Relaxed structures from a DFT study of an adlayer of C6H6 on Si-terminated C49-TiSi2(021) (axes a < c < b)

They can include metastable forms and reference structures, such as a clean host or a free molecule. Learned potentials proposed many of the starting structures, and made any amorphous part.

A slab (C12H12Si60Ti30), relaxed in rev-vdW-DF2 with the first 50 atoms held:
114
Lattice="11.7086 0 0 -1.6479 11.592 0 0 0 27.5" pbc="T T F"
Si 1.822 2.099 6
Si 10.859 4.418 6
Si 8.188 6.736 6
Si 5.517 9.055 6
Si 2.845 11.373 6
Si 8.806 2.053 6.371
Si 6.135 4.371 6.371
Si 3.464 6.689 6.371
Si 0.793 9.008 6.371
Si 9.83 11.326 6.371
Ti 7.108 0.096 7.026
Ti 4.437 2.414 7.026
Ti 1.766 4.732 7.026
Ti -0.906 7.051 7.026
Ti 8.132 9.369 7.026
Ti 11.299 2.226 7.299
Ti 8.627 4.544 7.299
Ti 5.956 6.863 7.299
Ti 3.285 9.181 7.299
Ti 0.614 11.499 7.299
Si 9.6 0.269 7.954
Si 6.929 2.587 7.954
Si 4.258 4.906 7.954
Si 1.586 7.224 7.954
Si -1.085 9.543 7.954
Si 4.876 0.222 8.325
Si 2.205 2.541 8.325
Si -0.466 4.859 8.325
Si 8.571 7.177 8.325
Si 5.9 9.496 8.325
Si 0.732 0.844 9.162
Si 9.77 3.162 9.162
Si 7.098 5.481 9.162
Si 4.427 7.799 9.162
Si 1.756 10.117 9.162
Si 7.717 0.797 9.533
Si 5.045 3.115 9.533
Si 2.374 5.434 9.533
Si -0.297 7.752 9.533
Si 8.74 10.07 9.533
Ti 3.347 1.158 10.188
Ti 0.676 3.477 10.188
Ti 9.713 5.795 10.188
Ti 7.042 8.114 10.188
Ti 4.371 10.432 10.188
Ti 10.209 0.97 10.46
Ti 7.538 3.289 10.46
Ti 4.866 5.607 10.46
Ti 2.195 7.926 10.46
Ti -0.476 10.244 10.46
Si 5.844 1.337 11.137
Si 3.173 3.656 11.137
Si 0.501 5.974 11.135
Si 9.54 8.291 11.136
Si 6.866 10.612 11.137
Si 1.147 1.321 11.517
Si 10.185 3.641 11.515
Si 7.512 5.96 11.516
Si 4.841 8.277 11.516
Si 2.171 10.594 11.517
Si 8.714 1.944 12.324
Si 6.041 4.265 12.325
Si 3.37 6.579 12.317
Si 0.697 8.898 12.318
Si 9.736 11.219 12.332
Si 3.923 1.821 12.819
Si 1.255 4.14 12.813
Si 10.289 6.457 12.82
Si 7.617 8.781 12.808
Si 4.945 11.093 12.82
Ti 11.248 2.171 13.339
Ti 8.577 4.486 13.331
Ti 5.904 6.806 13.339
Ti 3.232 9.118 13.338
Ti 0.565 11.438 13.341
Ti 6.46 2.046 13.612
Ti 3.793 4.367 13.618
Ti 1.119 6.684 13.613
Ti 10.154 9 13.617
Ti 7.48 11.324 13.617
Si 4.791 0.126 14.374
Si 2.119 2.447 14.372
Si -0.544 4.755 14.365
Si 8.477 7.084 14.361
Si 5.819 9.392 14.37
Si 8.881 2.153 14.643
Si 6.224 4.459 14.646
Si 3.535 6.776 14.638
Si 0.869 9.088 14.637
Si 9.908 11.42 14.648
H 10.087 6.335 17.524
H 4.159 10.011 17.452
H 5.028 7.685 17.598
C 3.471 9.181 17.628
H 10.889 3.981 17.664
C 9.821 4.2 17.728
C 9.372 5.52 17.656
C 8.006 5.798 17.734
H 7.659 6.832 17.676
C 3.957 7.873 17.705
H 1.722 10.446 17.699
C 2.102 9.424 17.76
H 9.254 2.124 17.934
C 8.902 3.155 17.869
C 7.535 3.433 17.941
C 7.087 4.754 17.874
H 6.019 4.971 17.942
C 3.073 6.809 17.915
H 6.816 2.616 18.039
H 3.451 5.786 17.969
C 1.704 7.052 18.046
C 1.219 8.359 17.97
H 0.149 8.551 18.071
H 1.015 6.219 18.201

A slab (C18H18Si60Ti30), relaxed in rev-vdW-DF2 with the first 50 atoms held:
126
Lattice="11.7086 0 0 -1.6479 11.592 0 0 0 27.5" pbc="T T F"
Si 1.822 2.099 6
Si 10.859 4.418 6
Si 8.188 6.736 6
Si 5.517 9.055 6
Si 2.845 11.373 6
Si 8.806 2.053 6.371
Si 6.135 4.371 6.371
Si 3.464 6.689 6.371
Si 0.793 9.008 6.371
Si 9.83 11.326 6.371
Ti 7.108 0.096 7.026
Ti 4.437 2.414 7.026
Ti 1.766 4.732 7.026
Ti -0.906 7.051 7.026
Ti 8.132 9.369 7.026
Ti 11.299 2.226 7.299
Ti 8.627 4.544 7.299
Ti 5.956 6.863 7.299
Ti 3.285 9.181 7.299
Ti 0.614 11.499 7.299
Si 9.6 0.269 7.954
Si 6.929 2.587 7.954
Si 4.258 4.906 7.954
Si 1.586 7.224 7.954
Si -1.085 9.543 7.954
Si 4.876 0.222 8.325
Si 2.205 2.541 8.325
Si -0.466 4.859 8.325
Si 8.571 7.177 8.325
Si 5.9 9.496 8.325
Si 0.732 0.844 9.162
Si 9.77 3.162 9.162
Si 7.098 5.481 9.162
Si 4.427 7.799 9.162
Si 1.756 10.117 9.162
Si 7.717 0.797 9.533
Si 5.045 3.115 9.533
Si 2.374 5.434 9.533
Si -0.297 7.752 9.533
Si 8.74 10.07 9.533
Ti 3.347 1.158 10.188
Ti 0.676 3.477 10.188
Ti 9.713 5.795 10.188
Ti 7.042 8.114 10.188
Ti 4.371 10.432 10.188
Ti 10.209 0.97 10.46
Ti 7.538 3.289 10.46
Ti 4.866 5.607 10.46
Ti 2.195 7.926 10.46
Ti -0.476 10.244 10.46
Si 5.842 1.338 11.135
Si 3.173 3.655 11.137
Si 0.502 5.974 11.136
Si 9.538 8.293 11.138
Si 6.87 10.609 11.134
Si 1.147 1.323 11.516
Si 10.185 3.643 11.517
Si 7.512 5.959 11.517
Si 4.843 8.276 11.517
Si 2.173 10.597 11.518
Si 8.714 1.947 12.321
Si 6.042 4.261 12.323
Si 3.369 6.58 12.317
Si 0.701 8.902 12.331
Si 9.739 11.219 12.33
Si 3.922 1.823 12.824
Si 1.255 4.141 12.817
Si 10.289 6.463 12.811
Si 7.617 8.775 12.823
Si 4.958 11.094 12.798
Ti 11.247 2.171 13.336
Ti 8.577 4.487 13.339
Ti 5.902 6.803 13.34
Ti 3.239 9.123 13.341
Ti 0.563 11.444 13.337
Ti 6.465 2.044 13.614
Ti 3.791 4.369 13.616
Ti 1.119 6.682 13.617
Ti 10.154 9.005 13.619
Ti 7.483 11.321 13.611
Si 4.813 0.107 14.35
Si 2.118 2.449 14.374
Si -0.555 4.764 14.361
Si 8.492 7.074 14.374
Si 5.809 9.409 14.373
Si 8.89 2.139 14.642
Si 6.21 4.458 14.645
Si 3.539 6.772 14.639
Si 0.876 9.101 14.649
Si 9.904 11.426 14.649
H 2.224 0.216 16.941
H 4.137 1.79 17.076
H 6.914 7.688 17.451
H 4.559 8.498 17.492
C 4.167 0.851 17.634
H 9.737 4.836 17.565
C 6.098 6.987 17.639
C 1.439 11.559 17.563
H 8.228 2.853 17.713
C 10.155 3.837 17.715
H 0.487 4.541 17.741
C 4.777 7.441 17.657
C 9.311 2.724 17.787
C -0.171 3.672 17.814
H 7.405 5.28 17.841
C 6.372 5.633 17.848
C 3.732 6.539 17.882
H 2.699 6.898 17.895
H 9.193 0.576 18.003
C 9.852 1.446 17.96
C 0.369 2.397 17.991
C 11.235 1.284 18.062
H 1.449 2.267 18.075
C 5.326 4.732 18.073
C 4.006 5.184 18.089
H 11.659 0.287 18.205
H 5.541 3.675 18.24
H 0.624 9.665 18.206
H 3.189 4.478 18.258
C 1.472 10.353 18.265
C 5.286 0.521 18.404
H 6.139 1.202 18.451
C 2.589 10.027 19.038
C 3.673 10.906 19.103
H 2.618 9.086 19.59
H 4.548 10.647 19.703

A slab (C18H18Si60Ti30), relaxed in rev-vdW-DF2 with the first 50 atoms held:
126
Lattice="11.7086 0 0 -1.6479 11.592 0 0 0 27.5" pbc="T T F"
Si 1.822 2.099 6
Si 10.859 4.418 6
Si 8.188 6.736 6
Si 5.517 9.055 6
Si 2.845 11.373 6
Si 8.806 2.053 6.371
Si 6.135 4.371 6.371
Si 3.464 6.689 6.371
Si 0.793 9.008 6.371
Si 9.83 11.326 6.371
Ti 7.108 0.096 7.026
Ti 4.437 2.414 7.026
Ti 1.766 4.732 7.026
Ti -0.906 7.051 7.026
Ti 8.132 9.369 7.026
Ti 11.299 2.226 7.299
Ti 8.627 4.544 7.299
Ti 5.956 6.863 7.299
Ti 3.285 9.181 7.299
Ti 0.614 11.499 7.299
Si 9.6 0.269 7.954
Si 6.929 2.587 7.954
Si 4.258 4.906 7.954
Si 1.586 7.224 7.954
Si -1.085 9.543 7.954
Si 4.876 0.222 8.325
Si 2.205 2.541 8.325
Si -0.466 4.859 8.325
Si 8.571 7.177 8.325
Si 5.9 9.496 8.325
Si 0.732 0.844 9.162
Si 9.77 3.162 9.162
Si 7.098 5.481 9.162
Si 4.427 7.799 9.162
Si 1.756 10.117 9.162
Si 7.717 0.797 9.533
Si 5.045 3.115 9.533
Si 2.374 5.434 9.533
Si -0.297 7.752 9.533
Si 8.74 10.07 9.533
Ti 3.347 1.158 10.188
Ti 0.676 3.477 10.188
Ti 9.713 5.795 10.188
Ti 7.042 8.114 10.188
Ti 4.371 10.432 10.188
Ti 10.209 0.97 10.46
Ti 7.538 3.289 10.46
Ti 4.866 5.607 10.46
Ti 2.195 7.926 10.46
Ti -0.476 10.244 10.46
Si 5.845 1.334 11.136
Si 3.171 3.658 11.134
Si 0.502 5.973 11.138
Si 9.539 8.293 11.135
Si 6.866 10.611 11.136
Si 1.146 1.322 11.517
Si 10.184 3.638 11.517
Si 7.515 5.959 11.516
Si 4.843 8.276 11.516
Si 2.171 10.597 11.518
Si 8.71 1.944 12.322
Si 6.043 4.264 12.321
Si 3.371 6.583 12.329
Si 0.7 8.901 12.33
Si 9.736 11.216 12.316
Si 3.92 1.831 12.798
Si 1.25 4.138 12.822
Si 10.293 6.458 12.811
Si 7.618 8.779 12.814
Si 4.946 11.094 12.827
Ti 11.246 2.163 13.34
Ti 8.578 4.485 13.339
Ti 5.909 6.803 13.337
Ti 3.236 9.122 13.337
Ti 0.562 11.445 13.342
Ti 6.455 2.051 13.615
Ti 3.788 4.364 13.61
Ti 1.119 6.683 13.618
Ti 10.152 9.002 13.616
Ti 7.487 11.322 13.615
Si 4.771 0.143 14.354
Si 2.13 2.436 14.373
Si -0.557 4.765 14.374
Si 8.488 7.075 14.36
Si 5.824 9.393 14.371
Si 8.881 2.138 14.643
Si 6.208 4.465 14.643
Si 3.551 6.773 14.648
Si 0.873 9.102 14.648
Si 9.9 11.41 14.638
H 3.583 9.056 16.907
H 4.849 11.182 17.108
H 0.389 3.144 17.401
H 1.359 0.853 17.502
C 3.195 9.861 17.536
C 0.286 1 17.648
C -0.257 2.286 17.598
H 8.84 5.723 17.563
C 3.906 11.058 17.647
H 9.658 3.476 17.745
H 7.146 3.895 17.705
C 7.785 5.961 17.717
C 10.08 2.47 17.784
C 6.834 4.939 17.786
C 7.384 7.294 17.827
H 8.126 8.092 17.757
H 9.944 10.487 17.922
C 9.516 11.491 17.886
C 9.25 1.369 18.019
H 4.738 4.45 18.006
C 5.482 5.25 17.965
C 6.035 7.605 18.012
C 9.791 0.083 18.07
C 5.084 6.583 18.078
H 5.721 8.646 18.104
H 1.431 8.759 18.121
H 8.177 1.512 18.163
H 4.029 6.828 18.226
C 1.984 9.698 18.211
H 7.493 10.816 18.247
C 5.048 0.505 18.432
H 5.596 1.447 18.514
C 1.481 10.737 18.997
C 3.835 0.345 19.103
H 0.535 10.613 19.529
H 3.438 1.159 19.713

A slab (C18H18Si60Ti30), relaxed in rev-vdW-DF2 with the first 50 atoms held:
126
Lattice="11.7086 0 0 -1.6479 11.592 0 0 0 27.5" pbc="T T F"
Si 1.822 2.099 6
Si 10.859 4.418 6
Si 8.188 6.736 6
Si 5.517 9.055 6
Si 2.845 11.373 6
Si 8.806 2.053 6.371
Si 6.135 4.371 6.371
Si 3.464 6.689 6.371
Si 0.793 9.008 6.371
Si 9.83 11.326 6.371
Ti 7.108 0.096 7.026
Ti 4.437 2.414 7.026
Ti 1.766 4.732 7.026
Ti -0.906 7.051 7.026
Ti 8.132 9.369 7.026
Ti 11.299 2.226 7.299
Ti 8.627 4.544 7.299
Ti 5.956 6.863 7.299
Ti 3.285 9.181 7.299
Ti 0.614 11.499 7.299
Si 9.6 0.269 7.954
Si 6.929 2.587 7.954
Si 4.258 4.906 7.954
Si 1.586 7.224 7.954
Si -1.085 9.543 7.954
Si 4.876 0.222 8.325
Si 2.205 2.541 8.325
Si -0.466 4.859 8.325
Si 8.571 7.177 8.325
Si 5.9 9.496 8.325
Si 0.732 0.844 9.162
Si 9.77 3.162 9.162
Si 7.098 5.481 9.162
Si 4.427 7.799 9.162
Si 1.756 10.117 9.162
Si 7.717 0.797 9.533
Si 5.045 3.115 9.533
Si 2.374 5.434 9.533
Si -0.297 7.752 9.533
Si 8.74 10.07 9.533
Ti 3.347 1.158 10.188
Ti 0.676 3.477 10.188
Ti 9.713 5.795 10.188
Ti 7.042 8.114 10.188
Ti 4.371 10.432 10.188
Ti 10.209 0.97 10.46
Ti 7.538 3.289 10.46
Ti 4.866 5.607 10.46
Ti 2.195 7.926 10.46
Ti -0.476 10.244 10.46
Si 5.844 1.338 11.135
Si 3.172 3.656 11.138
Si 0.503 5.973 11.134
Si 9.536 8.293 11.135
Si 6.868 10.61 11.136
Si 1.145 1.321 11.517
Si 10.185 3.639 11.517
Si 7.515 5.96 11.518
Si 4.84 8.277 11.516
Si 2.171 10.597 11.517
Si 8.71 1.943 12.314
Si 6.042 4.266 12.331
Si 3.371 6.582 12.329
Si 0.699 8.901 12.318
Si 9.736 11.217 12.324
Si 3.92 1.826 12.812
Si 1.249 4.138 12.822
Si 10.296 6.457 12.8
Si 7.616 8.777 12.825
Si 4.947 11.097 12.813
Ti 11.243 2.166 13.341
Ti 8.579 4.485 13.34
Ti 5.904 6.808 13.338
Ti 3.231 9.126 13.339
Ti 0.562 11.441 13.339
Ti 6.46 2.045 13.615
Ti 3.787 4.367 13.618
Ti 1.114 6.684 13.61
Ti 10.159 8.998 13.614
Ti 7.484 11.325 13.614
Si 4.789 0.127 14.36
Si 2.122 2.439 14.375
Si -0.559 4.77 14.373
Si 8.505 7.065 14.357
Si 5.808 9.409 14.37
Si 8.878 2.133 14.636
Si 6.217 4.464 14.649
Si 3.535 6.787 14.647
Si 0.872 9.092 14.64
Si 9.903 11.412 14.645
H 5.709 7.28 16.922
H 7.656 8.809 17.076
H 3.112 0.282 17.503
H 0.253 3.141 17.468
H 9.584 3.883 17.459
C 6.563 7.008 17.547
C 9.829 2.834 17.639
C 7.661 7.868 17.632
H -0.048 9.892 17.646
C 11.163 2.418 17.651
C 1.877 10.879 17.684
H 3.916 11.583 17.749
H 7.763 2.232 17.845
C 1.032 9.766 17.753
C 3.256 10.715 17.819
H 0.807 0.755 17.902
C 11.472 1.077 17.884
C 8.806 1.904 17.859
H 0.909 7.621 18
C 1.569 8.491 17.96
C 3.792 9.443 18.027
C 10.449 0.149 18.101
C 9.116 0.561 18.086
C 2.949 8.331 18.096
H 4.871 9.313 18.134
H 5.707 5.124 18.169
C 6.566 5.795 18.24
H 6.67 11.425 18.248
H 3.37 7.336 18.261
H 9.044 10.692 18.284
C 8.765 7.511 18.409
H 9.632 8.174 18.468
C 7.669 5.442 19.02
C 8.769 6.299 19.102
H 7.675 4.496 19.564
H 9.633 6.018 19.707

A slab (C18H18Si60Ti30), relaxed in rev-vdW-DF2 with the first 50 atoms held:
126
Lattice="11.7086 0 0 -1.6479 11.592 0 0 0 27.5" pbc="T T F"
Si 1.822 2.099 6
Si 10.859 4.418 6
Si 8.188 6.736 6
Si 5.517 9.055 6
Si 2.845 11.373 6
Si 8.806 2.053 6.371
Si 6.135 4.371 6.371
Si 3.464 6.689 6.371
Si 0.793 9.008 6.371
Si 9.83 11.326 6.371
Ti 7.108 0.096 7.026
Ti 4.437 2.414 7.026
Ti 1.766 4.732 7.026
Ti -0.906 7.051 7.026
Ti 8.132 9.369 7.026
Ti 11.299 2.226 7.299
Ti 8.627 4.544 7.299
Ti 5.956 6.863 7.299
Ti 3.285 9.181 7.299
Ti 0.614 11.499 7.299
Si 9.6 0.269 7.954
Si 6.929 2.587 7.954
Si 4.258 4.906 7.954
Si 1.586 7.224 7.954
Si -1.085 9.543 7.954
Si 4.876 0.222 8.325
Si 2.205 2.541 8.325
Si -0.466 4.859 8.325
Si 8.571 7.177 8.325
Si 5.9 9.496 8.325
Si 0.732 0.844 9.162
Si 9.77 3.162 9.162
Si 7.098 5.481 9.162
Si 4.427 7.799 9.162
Si 1.756 10.117 9.162
Si 7.717 0.797 9.533
Si 5.045 3.115 9.533
Si 2.374 5.434 9.533
Si -0.297 7.752 9.533
Si 8.74 10.07 9.533
Ti 3.347 1.158 10.188
Ti 0.676 3.477 10.188
Ti 9.713 5.795 10.188
Ti 7.042 8.114 10.188
Ti 4.371 10.432 10.188
Ti 10.209 0.97 10.46
Ti 7.538 3.289 10.46
Ti 4.866 5.607 10.46
Ti 2.195 7.926 10.46
Ti -0.476 10.244 10.46
Si 5.841 1.338 11.136
Si 3.173 3.655 11.136
Si 0.501 5.975 11.135
Si 9.538 8.293 11.138
Si 6.869 10.61 11.134
Si 1.145 1.323 11.517
Si 10.185 3.642 11.517
Si 7.511 5.958 11.518
Si 4.842 8.276 11.517
Si 2.172 10.596 11.518
Si 8.713 1.945 12.318
Si 6.042 4.262 12.325
Si 3.368 6.58 12.314
Si 0.7 8.902 12.33
Si 9.737 11.219 12.329
Si 3.92 1.822 12.826
Si 1.253 4.143 12.812
Si 10.286 6.462 12.813
Si 7.615 8.775 12.822
Si 4.953 11.094 12.801
Ti 11.245 2.171 13.341
Ti 8.576 4.486 13.339
Ti 5.9 6.803 13.341
Ti 3.236 9.122 13.341
Ti 0.561 11.444 13.337
Ti 6.464 2.043 13.614
Ti 3.789 4.37 13.614
Ti 1.118 6.683 13.615
Ti 10.153 9.004 13.618
Ti 7.48 11.321 13.61
Si 4.81 0.111 14.358
Si 2.113 2.457 14.37
Si -0.552 4.763 14.362
Si 8.487 7.077 14.376
Si 5.807 9.406 14.373
Si 8.885 2.137 14.64
Si 6.209 4.457 14.645
Si 3.535 6.77 14.636
Si 0.874 9.101 14.649
Si 9.9 11.423 14.647
H 1.942 0.427 16.893
H 3.968 1.839 17.119
H 4.177 8.511 17.446
C 2.77 0.089 17.521
H 9.39 4.904 17.482
H 6.554 7.768 17.495
C 3.912 0.883 17.647
H 7.883 2.918 17.616
C 4.419 7.463 17.637
C 8.961 2.799 17.748
C 9.803 3.913 17.684
C 5.752 7.047 17.672
H 0.128 4.627 17.787
C 3.391 6.536 17.847
H 2.349 6.864 17.814
C -0.529 3.757 17.852
C 6.056 5.707 17.918
H 8.841 0.655 18.014
C 9.498 1.527 17.98
H 7.098 5.383 17.956
C 10.876 1.374 18.146
C 0.007 2.489 18.085
C 5.029 4.781 18.125
C 3.697 5.194 18.088
H 0.154 9.829 18.069
H 1.084 2.365 18.216
H 2.895 4.468 18.24
C 1.047 10.449 18.174
H 11.298 0.383 18.328
H 5.268 3.733 18.319
C 4.983 0.442 18.428
H 5.883 1.055 18.52
C 2.117 10.011 18.958
C 3.262 10.803 19.082
H 2.063 9.049 19.471
H 4.099 10.455 19.69

A slab (C24H24Si60Ti30), relaxed in rev-vdW-DF2 with the first 50 atoms held:
138
Lattice="11.7086 0 0 -1.6479 11.592 0 0 0 27.5" pbc="T T F"
Si 1.822 2.099 6
Si 10.859 4.418 6
Si 8.188 6.736 6
Si 5.517 9.055 6
Si 2.845 11.373 6
Si 8.806 2.053 6.371
Si 6.135 4.371 6.371
Si 3.464 6.689 6.371
Si 0.793 9.008 6.371
Si 9.83 11.326 6.371
Ti 7.108 0.096 7.026
Ti 4.437 2.414 7.026
Ti 1.766 4.732 7.026
Ti -0.906 7.051 7.026
Ti 8.132 9.369 7.026
Ti 11.299 2.226 7.299
Ti 8.627 4.544 7.299
Ti 5.956 6.863 7.299
Ti 3.285 9.181 7.299
Ti 0.614 11.499 7.299
Si 9.6 0.269 7.954
Si 6.929 2.587 7.954
Si 4.258 4.906 7.954
Si 1.586 7.224 7.954
Si -1.085 9.543 7.954
Si 4.876 0.222 8.325
Si 2.205 2.541 8.325
Si -0.466 4.859 8.325
Si 8.571 7.177 8.325
Si 5.9 9.496 8.325
Si 0.732 0.844 9.162
Si 9.77 3.162 9.162
Si 7.098 5.481 9.162
Si 4.427 7.799 9.162
Si 1.756 10.117 9.162
Si 7.717 0.797 9.533
Si 5.045 3.115 9.533
Si 2.374 5.434 9.533
Si -0.297 7.752 9.533
Si 8.74 10.07 9.533
Ti 3.347 1.158 10.188
Ti 0.676 3.477 10.188
Ti 9.713 5.795 10.188
Ti 7.042 8.114 10.188
Ti 4.371 10.432 10.188
Ti 10.209 0.97 10.46
Ti 7.538 3.289 10.46
Ti 4.866 5.607 10.46
Ti 2.195 7.926 10.46
Ti -0.476 10.244 10.46
Si 5.844 1.337 11.134
Si 3.171 3.656 11.138
Si 0.502 5.975 11.136
Si 9.54 8.292 11.135
Si 6.865 10.61 11.136
Si 1.149 1.325 11.518
Si 10.186 3.642 11.514
Si 7.513 5.959 11.514
Si 4.844 8.278 11.517
Si 2.172 10.598 11.514
Si 8.716 1.944 12.321
Si 6.04 4.267 12.329
Si 3.372 6.58 12.323
Si 0.704 8.906 12.33
Si 9.739 11.222 12.329
Si 3.926 1.826 12.808
Si 1.251 4.148 12.813
Si 10.291 6.462 12.813
Si 7.626 8.775 12.806
Si 4.945 11.099 12.818
Ti 11.245 2.174 13.338
Ti 8.582 4.486 13.33
Ti 5.906 6.806 13.342
Ti 3.239 9.127 13.334
Ti 0.567 11.443 13.339
Ti 6.462 2.05 13.611
Ti 3.785 4.363 13.629
Ti 1.119 6.692 13.616
Ti 10.157 9.002 13.612
Ti 7.484 11.316 13.612
Si 4.788 0.142 14.367
Si 2.11 2.436 14.351
Si -0.546 4.769 14.367
Si 8.482 7.073 14.363
Si 5.825 9.389 14.351
Si 8.876 2.135 14.64
Si 6.229 4.458 14.646
Si 3.542 6.788 14.637
Si 9.911 11.428 14.643
Si 0.874 9.102 14.651
H 9.397 8.995 16.828
H 9.62 4.342 16.898
H 4.509 4.643 17.371
H 10.046 6.668 17.392
H 2.904 10.323 17.448
H 6.65 0.08 17.48
H 4.898 2.197 17.491
C 3.662 3.968 17.51
H 2.192 5.555 17.524
C 10.199 8.814 17.549
C 3.882 2.59 17.577
C 8.938 3.923 17.643
C 2.366 4.479 17.599
C 3.866 9.838 17.63
C 2.8 1.722 17.728
H 7.68 5.677 17.69
C 5.04 10.594 17.654
H 2.965 0.642 17.757
H 10.007 2.051 17.787
C 1.503 2.234 17.823
C 1.285 3.611 17.76
H 0.269 4.007 17.827
H 2.996 7.873 17.813
C 3.92 8.456 17.826
H 0.655 1.556 17.941
C 10.561 7.505 17.869
C 6.268 9.967 17.877
H 7.19 10.554 17.881
H -1.117 10.91 17.869
C 5.149 7.83 18.046
C 9.153 2.635 18.14
C 7.846 4.672 18.087
C 6.324 8.585 18.073
C -0.836 9.888 18.133
H 5.19 6.75 18.201
H 7.288 8.101 18.248
C -0.12 7.269 18.785
C 6.974 4.134 19.035
H 0.155 6.245 19.048
C 0.198 9.655 19.042
C 8.276 2.095 19.084
H 6.124 4.718 19.395
C 0.554 8.344 19.37
H 8.441 1.089 19.474
C 7.187 2.846 19.531
H 0.726 10.494 19.501
H 1.359 8.162 20.084
H 6.5 2.426 20.268

A slab (C24H24Si60Ti30), relaxed in rev-vdW-DF2 with the first 50 atoms held:
138
Lattice="11.7086 0 0 -1.6479 11.592 0 0 0 27.5" pbc="T T F"
Si 1.822 2.099 6
Si 10.859 4.418 6
Si 8.188 6.736 6
Si 5.517 9.055 6
Si 2.845 11.373 6
Si 8.806 2.053 6.371
Si 6.135 4.371 6.371
Si 3.464 6.689 6.371
Si 0.793 9.008 6.371
Si 9.83 11.326 6.371
Ti 7.108 0.096 7.026
Ti 4.437 2.414 7.026
Ti 1.766 4.732 7.026
Ti -0.906 7.051 7.026
Ti 8.132 9.369 7.026
Ti 11.299 2.226 7.299
Ti 8.627 4.544 7.299
Ti 5.956 6.863 7.299
Ti 3.285 9.181 7.299
Ti 0.614 11.499 7.299
Si 9.6 0.269 7.954
Si 6.929 2.587 7.954
Si 4.258 4.906 7.954
Si 1.586 7.224 7.954
Si -1.085 9.543 7.954
Si 4.876 0.222 8.325
Si 2.205 2.541 8.325
Si -0.466 4.859 8.325
Si 8.571 7.177 8.325
Si 5.9 9.496 8.325
Si 0.732 0.844 9.162
Si 9.77 3.162 9.162
Si 7.098 5.481 9.162
Si 4.427 7.799 9.162
Si 1.756 10.117 9.162
Si 7.717 0.797 9.533
Si 5.045 3.115 9.533
Si 2.374 5.434 9.533
Si -0.297 7.752 9.533
Si 8.74 10.07 9.533
Ti 3.347 1.158 10.188
Ti 0.676 3.477 10.188
Ti 9.713 5.795 10.188
Ti 7.042 8.114 10.188
Ti 4.371 10.432 10.188
Ti 10.209 0.97 10.46
Ti 7.538 3.289 10.46
Ti 4.866 5.607 10.46
Ti 2.195 7.926 10.46
Ti -0.476 10.244 10.46
Si 5.844 1.338 11.136
Si 3.173 3.655 11.139
Si 0.502 5.975 11.136
Si 9.541 8.291 11.134
Si 6.864 10.61 11.134
Si 1.149 1.325 11.519
Si 10.186 3.641 11.514
Si 7.513 5.958 11.515
Si 4.844 8.278 11.516
Si 2.17 10.598 11.514
Si 8.715 1.945 12.319
Si 6.04 4.266 12.329
Si 3.372 6.581 12.325
Si 0.703 8.904 12.328
Si 9.738 11.22 12.329
Si 3.924 1.823 12.819
Si 1.252 4.146 12.811
Si 10.292 6.46 12.814
Si 7.629 8.776 12.797
Si 4.944 11.1 12.816
Ti 11.245 2.174 13.339
Ti 8.583 4.484 13.331
Ti 5.906 6.809 13.344
Ti 3.237 9.127 13.331
Ti 0.565 11.441 13.341
Ti 6.464 2.049 13.615
Ti 3.787 4.364 13.625
Ti 1.119 6.689 13.619
Ti 10.158 9 13.611
Ti 7.482 11.318 13.611
Si 5.829 9.386 14.342
Si 4.793 0.13 14.37
Si 2.101 2.437 14.353
Si -0.544 4.764 14.368
Si 8.477 7.073 14.354
Si 8.876 2.134 14.641
Si 6.232 4.46 14.645
Si 3.541 6.788 14.642
Si 0.873 9.098 14.648
Si 9.907 11.427 14.644
H 9.455 9.041 16.759
H 9.929 4.221 17.038
H 4.299 4.545 17.081
H 4.934 2.148 17.226
H 9.62 6.639 17.336
H 5.09 11.104 17.305
C 3.572 3.811 17.436
H 2.978 9.781 17.377
C 3.93 2.463 17.517
C 10.211 8.705 17.475
H 10.445 1.858 17.613
C 9.214 3.634 17.622
C 3.931 9.307 17.624
C 5.114 10.047 17.585
H 1.988 5.265 17.676
C 2.279 4.216 17.772
H 7.774 5.24 17.769
C 10.299 7.354 17.806
H 7.262 10.002 17.836
H -0.669 10.677 17.757
C 2.995 1.519 17.944
C 9.505 2.305 17.946
C 6.332 9.43 17.885
H 3.273 0.463 17.996
C 8.007 4.205 18.033
H 3.036 7.379 17.994
C 3.966 7.951 17.959
C -0.609 9.623 18.038
C 1.347 3.273 18.205
C 6.369 8.077 18.223
C 1.705 1.926 18.295
C 5.184 7.336 18.259
H 0.336 3.585 18.472
H 5.208 6.278 18.53
H 7.323 7.604 18.463
H 0.974 1.193 18.644
C 8.593 1.552 18.689
C -0.445 6.918 18.716
C 7.097 3.452 18.775
H 8.82 0.517 18.949
C 0.362 9.189 18.944
H -0.386 5.862 18.987
C 7.389 2.125 19.102
H 6.152 3.894 19.097
C 0.441 7.836 19.285
H 1.057 9.903 19.39
H 6.673 1.538 19.68
H 1.196 7.498 19.997
